Relaxed point defects in TbCuSeS (P21/c)

Each is one defect in a periodic cell, named by the atoms that it adds and removes. Nearby atoms may have rearranged, and its site needn't be the most stable one. Unless it was free, the lattice is the bulk crystal's, which may come from another functional.

S in place of one Tb atom (Cu12S13Se12Tb11, charge +1), relaxed in r2SCAN:
48
Lattice="6.3371 7.1715 0.0503 7.0768 0 -6.8903 -5.5974 7.1715 -6.991" pbc="T T T"
Se 6.816 13.592 -12.324
Tb 5.49 11.092 -11.895
S 3.053 8.046 -11.643
Cu 6.84 8.223 -10.792
Cu 0.887 8.261 -10.724
S 4.632 8.783 -10.417
S 3.817 5.387 -10.333
S 3.79 12.683 -10.32
Cu 1.616 5.837 -10.236
Se 6.658 4.304 -8.942
Tb 9.333 10.428 -8.881
Se 0.325 11.578 -8.862
Tb 3.021 10.527 -8.76
Se 6.555 11.579 -8.837
Se 7.801 7.947 -8.54
Tb 5.133 6.755 -8.357
Se 1.522 7.967 -8.384
Tb -1.316 6.906 -8.254
Cu 6.68 2.44 -7.261
Cu 6.553 9.605 -7.292
Cu 0.25 9.688 -7.295
S 4.443 1.944 -6.961
S 9.822 5.283 -6.956
S -1.924 9.221 -6.969
S 3.406 5.191 -6.895
S 4.408 9.012 -6.913
S 3.39 12.336 -6.858
Cu 7.619 4.936 -6.845
Cu 1.228 4.61 -6.622
Cu 1.188 12.013 -6.493
Se -0.07 6.314 -5.466
Tb 2.612 7.441 -5.488
Se 6.342 6.277 -5.389
Tb 9.169 7.408 -5.351
Se 7.687 2.96 -5.135
Se 1.259 2.714 -5.037
Tb -1.555 3.844 -4.996
Se 1.092 9.945 -4.97
Tb 4.777 3.872 -4.929
Cu 6.255 8.339 -3.737
S 4.22 1.634 -3.454
S 3.085 5.508 -3.462
S 4.022 8.788 -3.501
Cu 0.871 5.988 -3.204
Cu 7.191 6.029 -3.108
Tb 2.355 3.273 -2.02
Se 0.898 0.787 -1.601
Tb 4.5 6.911 -1.48

S in place of one Tb atom (Cu12S13Se12Tb11, charge -1), loosely relaxed in r2SCAN:
48
Lattice="6.3371 7.1715 0.0503 7.0768 0 -6.8903 -5.5974 7.1715 -6.991" pbc="T T T"
Se 6.782 13.578 -12.411
Tb 5.494 11.069 -11.883
S 2.897 7.894 -11.499
Cu 6.826 8.215 -10.772
Cu 0.768 8.254 -10.615
Cu 1.807 5.856 -10.527
S 4.639 8.762 -10.387
S 3.957 5.347 -10.312
S 3.791 12.679 -10.316
Se 6.716 4.32 -8.943
Tb 9.349 10.465 -8.881
Se 6.67 11.7 -8.917
Tb 2.965 10.492 -8.787
Se 7.852 7.962 -8.494
Tb 5.218 6.773 -8.351
Tb -1.348 6.93 -8.207
Se 1.478 7.989 -8.243
Cu 6.556 9.687 -7.405
Cu 6.653 2.442 -7.248
Cu 0.248 9.715 -7.181
S 4.422 1.93 -6.964
S 3.443 5.224 -6.903
S 9.793 5.293 -6.947
S 4.435 9.012 -6.941
S -1.941 9.217 -6.943
S 3.386 12.29 -6.872
Cu 7.592 4.809 -6.765
Cu 1.244 4.677 -6.655
Cu 1.147 12.022 -6.605
Se -0.091 6.304 -5.462
Tb 2.574 7.475 -5.509
Se 6.336 6.291 -5.42
Tb 9.118 7.389 -5.365
Se 1.264 2.695 -5.102
Se 7.608 2.94 -5.074
Tb -1.502 3.807 -5.038
Tb 4.784 3.834 -4.922
Se 1.104 9.943 -4.883
Cu 6.288 8.366 -3.711
S 3.08 5.521 -3.478
S 4.042 8.781 -3.513
S 4.132 1.616 -3.447
Cu 0.887 6.041 -3.187
Cu 7.192 6.054 -3.116
Tb 2.369 3.288 -1.989
Se 5.896 4.395 -1.947
Se 0.903 0.797 -1.57
Tb 4.52 6.897 -1.494

S in place of one Tb atom (Cu12S13Se12Tb11, charge -3), loosely relaxed in r2SCAN:
48
Lattice="6.3371 7.1715 0.0503 7.0768 0 -6.8903 -5.5974 7.1715 -6.991" pbc="T T T"
Se 6.539 13.63 -12.15
Se 1.913 9.917 -11.901
Tb 5.449 10.97 -11.838
Cu 6.969 8.339 -10.672
Cu 0.706 8.262 -10.611
Cu 1.692 5.85 -10.437
S 4.771 8.785 -10.384
S 3.874 5.418 -10.337
S 3.768 12.672 -10.221
Tb 2.958 10.263 -9.046
Se 6.686 4.427 -8.817
Tb 9.309 10.548 -8.846
Se 6.692 11.671 -8.83
Tb 5.184 6.897 -8.432
Se 7.919 7.984 -8.402
Se 1.437 7.981 -8.323
Tb -1.34 6.878 -8.147
Cu 6.591 9.689 -7.277
Cu 0.292 9.824 -7.212
Cu 6.545 2.436 -7.126
S -1.903 9.29 -7.016
S 4.344 1.983 -6.894
S 3.493 5.26 -6.856
S 9.744 5.256 -6.882
S 4.435 9.03 -6.932
S 3.702 11.763 -6.877
Cu 0.855 12.44 -6.696
Cu 1.3 4.719 -6.596
S -3.484 6.421 -6.625
Cu 7.598 4.648 -6.515
Tb 2.591 7.516 -5.517
Se -0.054 6.354 -5.418
Se 6.322 6.368 -5.403
Tb 9.122 7.37 -5.287
Se 1.26 2.731 -5.036
Tb 4.88 3.862 -4.852
Se 1.122 10.023 -4.928
Tb -1.348 3.844 -4.727
Cu 6.152 8.287 -3.856
S 3.072 5.555 -3.454
S 3.947 8.812 -3.467
S 4.044 1.684 -3.362
Cu 0.875 6.107 -3.135
Cu 7.2 6.11 -3.074
Tb 2.299 3.335 -1.971
Se 5.915 4.482 -1.908
Se 0.693 1.004 -1.702
Tb 4.401 6.96 -1.447

S in place of one Tb atom (Cu12S13Se12Tb11, charge -5), relaxed in r2SCAN:
48
Lattice="6.3371 7.1715 0.0503 7.0768 0 -6.8903 -5.5974 7.1715 -6.991" pbc="T T T"
Se 6.486 13.661 -12.173
Tb 5.488 11.071 -11.717
Cu 6.966 8.303 -10.688
Cu 1.727 5.792 -10.559
Cu 0.606 8.222 -10.59
S 4.797 8.798 -10.353
S 3.909 5.348 -10.338
S 3.731 12.694 -10.238
Tb 2.957 10.18 -8.997
Tb 9.293 10.51 -8.854
Se 6.723 11.693 -8.879
Se 6.722 4.373 -8.823
Se 0.309 11.671 -8.811
Tb 5.193 6.832 -8.45
Se 7.908 7.955 -8.388
Se 1.368 7.956 -8.32
Tb -2.049 7.038 -7.904
Cu 6.523 9.695 -7.356
Cu 0.417 9.814 -7.149
S 3.808 11.711 -7.096
Cu 1.689 12.559 -7.065
Cu 6.724 2.229 -7.018
S -1.81 9.513 -6.951
S 4.431 1.984 -6.906
S 3.457 5.225 -6.872
S 9.748 5.321 -6.86
S 4.416 8.829 -6.896
Cu 1.239 4.72 -6.645
Cu 7.628 4.578 -6.526
S -3.806 7.162 -6.085
Se 6.353 6.337 -5.456
Tb 2.532 7.488 -5.54
Se -0.113 6.331 -5.416
Tb 9.158 7.401 -5.246
Se 1.205 2.754 -5.113
Tb -1.463 3.791 -4.887
Tb 4.853 3.881 -4.868
Se 1.158 10.005 -4.864
Se 7.436 2.826 -4.79
Cu 6.154 8.239 -3.943
S 3.981 8.77 -3.456
S 3.097 5.598 -3.441
S 3.995 1.795 -3.344
Cu 0.862 6.074 -3.165
Cu 7.153 6.056 -3.086
Se 0.845 1.037 -1.862
Tb 2.345 3.457 -1.948
Tb 4.522 6.925 -1.368

S in place of one Tb atom (Cu12S13Se12Tb11, charge -2, atomic moments summing to 0.8 μB), loosely relaxed in r2SCAN:
48
Lattice="6.3371 7.1715 0.0503 7.0768 0 -6.8903 -5.5974 7.1715 -6.991" pbc="T T T"
Se 6.717 13.533 -12.265
Se 1.92 9.92 -11.919
Tb 5.446 10.968 -11.852
Cu 0.674 8.24 -10.7
Cu 6.929 8.309 -10.669
Cu 1.683 5.909 -10.36
S 4.748 8.793 -10.391
S 3.849 5.41 -10.328
S 3.783 12.706 -10.263
Tb 2.948 10.312 -9.084
Se 6.667 4.423 -8.816
Tb 9.298 10.533 -8.827
Se 6.656 11.657 -8.824
Tb 5.133 6.917 -8.42
Se 1.501 7.951 -8.404
Se 7.862 8.002 -8.393
Tb -1.259 6.931 -8.232
Cu 0.343 9.732 -7.245
Cu 6.535 9.699 -7.239
Cu 6.546 2.44 -7.138
S -1.866 9.321 -7.056
S 4.347 1.969 -6.89
S 3.466 5.248 -6.85
S 9.727 5.268 -6.874
S 4.365 9.104 -6.915
S 3.516 11.869 -6.819
Cu 1.26 4.735 -6.594
S -3.352 6.663 -6.572
Cu 1.194 12.128 -6.559
Cu 7.583 4.654 -6.514
Tb 2.592 7.494 -5.491
Se -0.077 6.352 -5.412
Se 6.299 6.382 -5.407
Tb 9.068 7.407 -5.328
Se 1.228 2.752 -5.005
Tb 4.882 3.867 -4.851
Se 1.114 9.978 -4.918
Tb -1.41 3.836 -4.733
Cu 6.146 8.283 -3.846
S 4.052 1.664 -3.399
S 3.067 5.557 -3.436
S 3.952 8.797 -3.439
Cu 0.869 6.102 -3.118
Cu 7.205 6.109 -3.071
Tb 2.292 3.35 -1.987
Se 5.921 4.479 -1.899
Se 0.706 0.975 -1.683
Tb 4.413 6.925 -1.41

S in place of one Tb atom (Cu12S13Se12Tb11, charge -4, atomic moments summing to 0.7 μB), relaxed in r2SCAN:
48
Lattice="6.3371 7.1715 0.0503 7.0768 0 -6.8903 -5.5974 7.1715 -6.991" pbc="T T T"
Se 6.8 13.518 -12.261
Se 1.877 9.903 -11.895
Tb 5.518 11.024 -11.788
Cu 0.591 8.207 -10.697
Cu 6.998 8.285 -10.711
S 3.843 5.371 -10.319
Cu 1.674 5.917 -10.262
S 4.873 8.88 -10.256
S 3.794 12.701 -10.308
Tb 2.92 10.253 -9.057
Se 6.666 4.353 -8.841
Tb 9.272 10.496 -8.845
Se 6.631 11.676 -8.78
Tb 5.164 6.85 -8.431
Se 1.405 7.907 -8.386
Se 7.882 7.959 -8.355
Tb -1.596 6.929 -7.974
Cu 6.511 9.674 -7.288
Cu 6.618 2.361 -7.162
Cu 0.403 9.777 -7.246
S -1.804 9.494 -7.07
S 3.361 11.897 -7.028
S 4.381 1.938 -6.918
S 3.478 5.195 -6.857
S 9.738 5.275 -6.861
S 4.367 8.949 -6.916
Cu 1.615 13.308 -6.757
Cu 1.294 4.647 -6.586
Cu 7.59 4.617 -6.537
S -3.123 7.387 -5.934
Se 6.289 6.357 -5.477
Tb 2.566 7.445 -5.504
Se -0.047 6.255 -5.391
Tb 9.041 7.413 -5.349
Se 1.125 2.716 -5.002
Tb -1.614 3.797 -4.973
Se 1.164 9.963 -4.927
Tb 4.887 3.836 -4.818
Cu 6.145 8.189 -3.807
S 3.957 8.774 -3.456
S 3.976 1.662 -3.403
S 3.047 5.556 -3.437
Cu 7.179 5.924 -3.227
Cu 0.845 6.083 -3.089
Tb 2.273 3.356 -2.014
Se 5.859 4.417 -1.994
Se 0.79 0.83 -1.685
Tb 4.446 6.884 -1.419

Se in place of one Tb atom (Cu12S12Se13Tb11, charge +1), loosely relaxed in r2SCAN:
48
Lattice="6.3371 7.1715 0.0503 7.0768 0 -6.8903 -5.5974 7.1715 -6.991" pbc="T T T"
Se 6.924 13.543 -12.418
Tb 5.512 10.994 -11.854
Se 2.792 7.637 -11.719
Cu 6.84 8.257 -10.743
Cu 0.739 8.479 -10.621
S 4.657 8.783 -10.376
S 3.8 12.67 -10.354
S 3.901 5.395 -10.314
Cu 1.762 6.169 -10.087
Se 6.671 4.38 -8.891
Tb 9.389 10.435 -8.866
Se 6.709 11.673 -8.921
Tb 2.986 10.505 -8.829
Se 7.871 7.988 -8.483
Tb 5.224 6.842 -8.356
Se 1.456 7.978 -8.349
Tb -1.392 6.916 -8.24
Cu 6.623 2.473 -7.294
Cu 6.58 9.649 -7.296
Cu 0.169 9.695 -7.237
S 4.42 1.91 -6.941
S 3.438 5.251 -6.922
S 9.827 5.295 -6.885
S 4.412 9.036 -6.94
S -1.993 9.18 -6.948
S 3.389 12.3 -6.9
Cu 1.237 4.711 -6.675
Cu 7.61 4.815 -6.708
Cu 1.173 11.912 -6.627
Tb 2.622 7.449 -5.456
Se -0.074 6.338 -5.45
Se 6.305 6.318 -5.412
Tb 9.052 7.424 -5.379
Se 1.255 2.753 -5.088
Se 7.522 2.908 -5.067
Tb -1.522 3.832 -5.043
Se 1.128 9.917 -4.98
Tb 4.722 3.859 -4.941
Cu 6.302 8.341 -3.758
S 4.095 1.625 -3.453
S 3.055 5.528 -3.456
S 4.062 8.797 -3.509
Cu 0.863 6.042 -3.178
Cu 7.2 6.039 -3.117
Tb 2.347 3.292 -1.978
Se 5.892 4.384 -1.967
Se 0.883 0.806 -1.6
Tb 4.508 6.902 -1.512

Se in place of one Tb atom (Cu12S12Se13Tb11, charge -1), loosely relaxed in r2SCAN:
48
Lattice="6.3371 7.1715 0.0503 7.0768 0 -6.8903 -5.5974 7.1715 -6.991" pbc="T T T"
Se 6.803 13.505 -12.665
Se 2.373 7.496 -11.814
Tb 5.482 10.919 -11.819
Cu 6.896 8.288 -10.708
Cu 0.706 8.509 -10.423
S 4.709 8.793 -10.35
S 3.816 12.68 -10.371
S 3.914 5.365 -10.307
Cu 1.873 6.158 -9.817
Se 6.721 4.373 -8.938
Tb 9.33 10.464 -8.873
Se 6.654 11.675 -8.913
Tb 3.082 10.469 -8.838
Tb 5.199 6.871 -8.394
Se 7.896 7.976 -8.428
Tb -1.317 6.906 -8.247
Se 1.543 8.039 -8.193
Cu 6.622 2.489 -7.313
Cu 6.602 9.686 -7.298
Cu 0.145 9.697 -7.216
S 4.421 1.936 -6.976
S -2.006 9.165 -6.954
S 3.445 5.246 -6.911
S 9.847 5.25 -6.901
S 4.452 9.063 -6.894
S 3.399 12.303 -6.905
Cu 1.238 4.719 -6.655
Cu 7.615 4.788 -6.716
Cu 1.178 11.907 -6.746
Tb 2.614 7.481 -5.47
Se -0.081 6.338 -5.442
Se 6.311 6.311 -5.435
Tb 9.052 7.417 -5.424
Se 1.265 2.76 -5.061
Se 7.496 2.907 -5.067
Tb 4.75 3.842 -4.955
Tb -1.508 3.863 -5.014
Se 1.126 9.988 -4.93
Cu 6.293 8.341 -3.77
S 4.08 1.606 -3.462
S 3.07 5.522 -3.479
S 4.055 8.826 -3.502
Cu 7.217 6.046 -3.158
Cu 0.892 6.093 -3.173
Tb 2.347 3.291 -1.997
Se 5.927 4.351 -2.042
Se 0.877 0.809 -1.614
Tb 4.518 6.897 -1.562

Se in place of one Tb atom (Cu12S12Se13Tb11, charge -3), relaxed in r2SCAN:
48
Lattice="6.3371 7.1715 0.0503 7.0768 0 -6.8903 -5.5974 7.1715 -6.991" pbc="T T T"
Se 6.747 13.311 -12.392
Se 1.877 8.656 -12.33
Tb 5.41 10.932 -11.836
Se 2.493 10.76 -11.582
Cu 6.925 8.252 -10.677
Cu 0.493 7.966 -10.573
Cu 1.661 5.686 -10.489
S 3.846 5.377 -10.339
S 4.769 8.775 -10.296
S 3.898 12.869 -10.258
Se 6.676 4.363 -8.904
Tb 9.31 10.469 -8.86
Se 0.365 11.547 -8.924
Tb 3.137 10.508 -8.779
Se 6.636 11.617 -8.817
Tb 5.125 6.872 -8.419
Se 1.569 7.988 -8.41
Se 7.856 7.954 -8.392
Tb -1.209 6.94 -8.183
Cu 6.568 2.438 -7.364
Cu 6.556 9.67 -7.269
Cu 0.261 9.637 -7.246
S 4.357 1.895 -6.974
S 9.78 5.281 -6.982
S -1.953 9.194 -6.991
S 3.514 5.143 -6.854
S 4.401 9.035 -6.855
S 3.45 12.359 -6.86
Cu 7.577 4.791 -6.732
Cu 1.297 4.679 -6.62
Cu 1.269 11.886 -6.573
Se 6.267 6.39 -5.464
Tb 2.634 7.395 -5.476
Se -0.037 6.293 -5.391
Tb 9.049 7.431 -5.421
Se 1.18 2.741 -5.019
Tb -1.57 3.837 -4.975
Tb 5.161 3.71 -4.912
Se 1.159 9.888 -4.945
Cu 6.186 8.266 -3.824
S 4.028 1.67 -3.461
S 3.16 5.469 -3.492
S 3.982 8.78 -3.465
Cu 7.237 6.045 -3.157
Cu 0.98 6.063 -3.116
Tb 2.329 3.291 -2.035
Se 0.83 0.801 -1.706
Tb 4.513 6.846 -1.483

Se in place of one Tb atom (Cu12S12Se13Tb11, charge -5), relaxed in r2SCAN:
48
Lattice="6.3371 7.1715 0.0503 7.0768 0 -6.8903 -5.5974 7.1715 -6.991" pbc="T T T"
Se 6.487 13.687 -12.286
Se 1.863 9.875 -11.908
Tb 5.495 11.075 -11.767
Cu 1.847 5.917 -10.823
Cu 7.041 8.36 -10.678
Cu 0.562 8.201 -10.644
S 3.734 12.747 -10.363
S 4.867 8.815 -10.322
S 3.891 5.434 -10.059
Tb 2.817 10.069 -9.212
Se 6.85 11.774 -8.963
Se 6.693 4.414 -8.778
Tb 9.31 10.517 -8.766
Tb 5.216 6.871 -8.286
Se 1.264 7.916 -8.331
Se 7.846 8.024 -8.319
Tb -1.577 6.95 -8.116
S 4.144 11.575 -7.617
Cu 6.387 9.807 -7.281
Cu 6.566 2.463 -7.158
Cu 0.366 9.834 -7.185
Cu 1.978 11.989 -7.132
S -1.868 9.403 -6.959
S 4.363 2.022 -6.859
S 9.704 5.287 -6.858
S 3.465 5.222 -6.751
S 4.272 8.821 -6.841
Cu 1.242 4.736 -6.643
Cu 7.548 4.68 -6.481
Se -3.434 6.586 -5.977
Tb 2.564 7.442 -5.399
Se -0.056 6.321 -5.337
Se 6.308 6.39 -5.337
Tb 9.076 7.456 -5.313
Tb -1.908 4.076 -5.101
Se 1.058 2.805 -5.046
Se 1.208 10.075 -4.943
Tb 4.893 3.896 -4.79
Cu 6.126 8.375 -3.732
S 3.945 1.774 -3.361
S 3.099 5.577 -3.358
S 3.932 8.867 -3.418
Cu 0.899 6.132 -3.045
Cu 7.18 6.119 -3.022
Tb 2.262 3.383 -1.923
Se 5.891 4.518 -1.837
Se 0.789 0.954 -1.623
Tb 4.464 6.973 -1.353

Se in place of one Tb atom (Cu12S12Se13Tb11, charge -2, atomic moments summing to 0.8 μB), relaxed in r2SCAN:
48
Lattice="6.3371 7.1715 0.0503 7.0768 0 -6.8903 -5.5974 7.1715 -6.991" pbc="T T T"
Se 6.576 13.367 -12.755
Se 2.173 7.225 -11.952
Tb 5.354 10.844 -11.859
Cu 6.912 8.308 -10.675
Cu 0.788 8.531 -10.538
S 3.814 12.707 -10.362
S 4.72 8.759 -10.315
S 3.996 5.334 -10.242
Cu 1.914 6.128 -9.871
Se 6.768 4.352 -8.91
Tb 3.054 10.461 -8.874
Se 6.692 11.677 -8.916
Tb 9.36 10.49 -8.837
Tb 5.241 6.857 -8.364
Se 7.933 7.988 -8.415
Tb -1.262 6.898 -8.296
Se 1.533 8.037 -8.242
Cu 6.605 9.693 -7.299
Cu 6.679 2.404 -7.153
Cu 0.142 9.689 -7.222
S -2.008 9.124 -6.998
S 4.452 1.967 -6.947
S 9.763 5.23 -6.942
S 3.463 5.261 -6.88
S 4.442 9.088 -6.912
S 3.437 12.301 -6.934
Cu 1.246 4.726 -6.651
Cu 7.533 4.793 -6.663
Cu 1.231 11.851 -6.692
Tb 2.617 7.507 -5.488
Se -0.063 6.361 -5.441
Se 6.293 6.445 -5.433
Tb 9.084 7.427 -5.426
Se 1.263 2.772 -5.046
Se 7.57 3.049 -4.96
Tb -1.493 3.888 -5.01
Tb 4.868 3.9 -4.92
Se 1.093 10.011 -4.928
Cu 6.266 8.377 -3.732
S 4.133 1.624 -3.482
S 3.072 5.538 -3.499
S 4.024 8.863 -3.507
Cu 0.886 6.096 -3.167
Cu 7.204 6.061 -3.157
Tb 2.351 3.288 -2.028
Se 5.901 4.388 -2.017
Se 0.856 0.813 -1.6
Tb 4.464 6.924 -1.584

Se in place of one Tb atom (Cu12S12Se13Tb11, charge -4, atomic moments summing to 0.7 μB), relaxed in r2SCAN:
48
Lattice="6.3371 7.1715 0.0503 7.0768 0 -6.8903 -5.5974 7.1715 -6.991" pbc="T T T"
Se 6.685 13.306 -12.41
Se 1.909 8.554 -12.214
Tb 5.383 10.923 -11.826
Se 2.521 10.683 -11.526
Cu 6.949 8.274 -10.68
Cu 1.642 5.694 -10.517
Cu 0.472 7.966 -10.486
S 3.823 5.399 -10.346
S 4.802 8.766 -10.264
S 3.882 12.855 -10.242
Se 6.675 4.412 -9.099
Tb 9.328 10.486 -8.852
Se 0.351 11.548 -8.931
Se 6.64 11.634 -8.817
Tb 3.135 10.5 -8.746
Tb 5.169 6.847 -8.422
Se 7.892 7.961 -8.409
Se 1.578 8.009 -8.343
Tb -1.233 6.953 -8.175
Cu 6.576 2.425 -7.297
Cu 6.592 9.67 -7.279
Cu 0.236 9.656 -7.229
S 4.377 1.882 -6.977
S 9.714 5.257 -6.989
S -1.975 9.202 -6.984
S 3.533 5.149 -6.858
Cu 7.513 4.682 -6.76
S 4.439 9.037 -6.846
S 3.428 12.369 -6.84
Cu 1.311 4.688 -6.616
Cu 1.223 11.92 -6.616
Se -0.039 6.335 -5.461
Se 6.317 6.374 -5.471
Tb 2.64 7.417 -5.492
Tb 9.083 7.41 -5.42
Se 1.208 2.73 -5.037
Tb -1.539 3.867 -4.957
Tb 5.236 3.69 -4.941
Se 1.162 9.919 -4.944
Cu 6.188 8.272 -3.822
S 3.162 5.48 -3.511
S 3.983 8.794 -3.472
S 4.015 1.666 -3.449
Cu 7.228 6.047 -3.154
Cu 0.988 6.1 -3.195
Tb 2.268 3.304 -2.033
Se 0.803 0.813 -1.687
Tb 4.474 6.843 -1.482

Se in place of one Cu atom (Cu11S12Se13Tb12, charge +1), loosely relaxed in r2SCAN:
48
Lattice="6.3371 7.1715 0.0503 7.0768 0 -6.8903 -5.5974 7.1715 -6.991" pbc="T T T"
Tb 3.382 7.447 -12.401
Se 7.014 13.498 -12.354
Tb 5.575 10.989 -11.978
Se 1.913 9.84 -11.894
Cu 7.031 8.236 -10.788
Cu 0.612 8.235 -10.743
S 3.782 5.451 -10.459
S 4.83 8.744 -10.483
S 3.891 12.562 -10.467
Cu 1.585 5.957 -10.169
Tb 3.048 10.277 -9.085
Cu 2.067 13.1 -9.097
Se 6.74 4.276 -8.97
Se 0.333 11.403 -9.015
Tb 9.294 10.432 -8.889
Se 6.63 11.481 -8.888
Tb -1.098 6.822 -8.518
Tb 5.158 6.8 -8.498
Se 1.583 7.858 -8.479
Se 7.88 7.905 -8.498
Cu 6.558 9.534 -7.277
Cu 0.281 9.575 -7.348
Cu 6.555 2.695 -7.108
S 3.357 12.424 -7.116
S 4.385 1.862 -7
S 3.393 5.187 -6.961
S 9.962 5.235 -7.011
S -1.906 9.009 -7.017
S 4.383 8.972 -6.99
Cu 1.16 11.895 -6.758
Cu 1.183 4.671 -6.677
Se 6.589 5.714 -6.062
Se -0.155 6.287 -5.491
Tb 9.032 7.273 -5.508
Tb 2.567 7.4 -5.548
Se 1.204 2.739 -5.16
Se 1.195 9.919 -5.103
Tb 4.646 11.01 -5.101
Tb 4.723 3.728 -4.991
Se 6.555 6.971 -4.03
S 3.094 5.496 -3.556
S 3.979 1.551 -3.498
S 3.889 8.88 -3.519
Cu -0.203 2.096 -3.32
Cu 0.896 5.994 -3.222
Tb 2.414 3.346 -1.94
Tb 4.505 6.857 -1.603
Se 0.777 0.98 -1.359

Tb in place of one S atom (Cu12S11Se12Tb13, charge +1), loosely relaxed in r2SCAN:
48
Lattice="6.3371 7.1715 0.0503 7.0768 0 -6.8903 -5.5974 7.1715 -6.991" pbc="T T T"
Tb 3.368 7.346 -12.552
Se 7.053 13.615 -12.267
Se 1.957 9.875 -11.93
Tb 5.498 11.482 -11.57
S 4.936 8.863 -10.688
Cu 0.62 8.338 -10.612
S 3.868 5.564 -10.423
S 3.489 12.65 -10.407
Cu 1.68 6.09 -10.052
Cu 7.002 9.333 -9.962
Tb 2.855 10.331 -9.013
Se 6.634 4.3 -8.86
Se 6.708 11.566 -8.865
Tb 9.577 10.467 -8.843
Tb -1.436 6.728 -8.608
Tb 5.311 6.834 -8.495
Se 8.035 7.868 -8.403
Se 1.336 7.917 -8.304
Cu -1.203 10.852 -7.287
Cu 6.66 2.363 -7.22
Cu 6.635 9.487 -7.237
S 4.41 9.013 -7.099
S 3.529 5.167 -6.974
S 3.275 12.221 -6.988
S 4.456 1.852 -6.902
S 9.733 5.236 -6.855
Cu 1.349 4.607 -6.705
Cu 7.517 4.691 -6.591
Cu 1.039 11.648 -6.459
Tb -0.315 8.672 -6.075
Tb 8.889 7.471 -5.469
Se -0.007 6.071 -5.393
Se 6.173 6.357 -5.442
Tb 2.97 7.277 -5.419
Se 1.176 2.754 -5.034
Tb 4.692 10.885 -5.018
Tb 4.84 3.77 -4.922
Se 1.634 9.905 -4.784
Cu 6.343 8.328 -3.683
S 3.965 1.569 -3.48
S 3.061 5.432 -3.429
S 4.172 8.706 -3.396
Cu 0.883 6.005 -3.138
Cu 6.948 6.045 -3.114
Se 5.831 4.257 -2.081
Tb 2.238 3.228 -2.033
Se 0.936 0.714 -1.472
Tb 4.463 6.794 -1.403

Tb in place of one S atom (Cu12S11Se12Tb13, charge +3), loosely relaxed in r2SCAN:
48
Lattice="6.3371 7.1715 0.0503 7.0768 0 -6.8903 -5.5974 7.1715 -6.991" pbc="T T T"
Tb 3.146 7.382 -12.503
Se 6.952 13.532 -12.217
Se 1.911 9.944 -11.88
Tb 5.31 11.35 -11.889
Cu 0.62 8.34 -10.664
S 4.889 8.881 -10.718
S 3.563 12.638 -10.462
S 3.842 5.609 -10.432
Cu 1.682 6.149 -9.974
Cu 6.93 9.452 -9.925
Tb 2.853 10.403 -8.951
Tb 3.231 3.334 -8.903
Se 6.701 11.595 -8.859
Se 6.601 4.334 -8.845
Tb -1.374 6.681 -8.663
Se 0.277 11.583 -8.654
Tb 5.294 6.867 -8.502
Se 8.008 7.929 -8.418
Se 1.304 7.996 -8.281
Cu -0.843 9.5 -8.304
Cu 6.631 2.422 -7.191
Cu 6.602 9.531 -7.22
S 4.392 9.059 -7.075
S 3.56 5.221 -6.991
S 4.428 1.889 -6.88
S 9.645 5.24 -6.932
S 3.42 12.377 -6.924
Cu 1.427 4.555 -6.723
Cu 7.433 4.77 -6.581
Cu 1.217 11.756 -6.436
Tb -0.376 8.512 -5.852
Tb 8.856 7.492 -5.481
Tb 3.017 7.303 -5.393
Se 0.198 6.014 -5.323
Se 6.146 6.372 -5.327
Se 1.182 2.75 -5.001
Tb 4.752 10.928 -4.982
Tb 4.789 3.807 -4.941
Se 1.534 9.988 -4.821
Cu 6.339 8.311 -3.658
S 3.982 1.613 -3.467
S 3.128 5.435 -3.4
S 4.163 8.77 -3.396
Cu 6.999 6.01 -3.073
Cu 0.953 6.013 -3.044
Tb 2.191 3.289 -2.02
Se 0.917 0.741 -1.425
Tb 4.419 6.877 -1.398

Tb in place of one S atom (Cu12S11Se12Tb13, charge +5), loosely relaxed in r2SCAN:
48
Lattice="6.3371 7.1715 0.0503 7.0768 0 -6.8903 -5.5974 7.1715 -6.991" pbc="T T T"
Tb 2.845 7.298 -12.348
Se 6.603 13.724 -11.982
Tb 5.566 11.297 -11.713
S 4.746 8.747 -10.825
S 3.722 5.487 -10.452
Cu 0.588 8.481 -10.521
S 3.474 12.458 -10.523
Cu 1.59 6 -9.968
Cu 6.704 9.201 -9.846
Tb 2.828 10.108 -9.296
Tb -1.224 6.591 -9.13
Se 6.5 4.289 -8.859
Tb 9.464 10.425 -8.852
Se 6.663 11.444 -8.82
Se 0.238 11.531 -8.76
Tb 5.182 6.793 -8.475
Se 7.942 7.89 -8.305
Se 1.202 7.939 -8.209
Cu 2.131 12.69 -7.89
Cu 6.504 2.435 -7.248
S 4.25 9.154 -7.109
Cu 6.486 9.422 -7.116
S 3.444 5.201 -7.008
S 4.344 1.848 -6.889
S 9.753 4.946 -6.883
Cu 1.054 10.549 -6.889
S -2.352 5.89 -6.813
Cu 7.481 4.838 -6.707
Cu 1.326 4.519 -6.631
Tb -0.709 8.142 -6.061
Se 6.122 6.357 -5.431
Tb 2.913 7.316 -5.406
Tb 8.936 7.402 -5.435
Se 0.351 6.015 -5.05
Se 1.16 2.667 -4.979
Se 7.396 2.738 -4.99
Tb -1.533 3.807 -5.022
Tb 4.708 3.812 -5.003
Se 1.166 9.765 -4.781
Cu 6.249 8.243 -3.66
S 3.151 5.419 -3.38
S 4.08 8.79 -3.45
S 3.914 1.739 -3.334
Cu 6.929 5.907 -3.252
Cu 1.012 5.986 -2.792
Tb 2.048 3.304 -2.143
Se 0.815 0.749 -1.402
Tb 4.344 6.85 -1.419
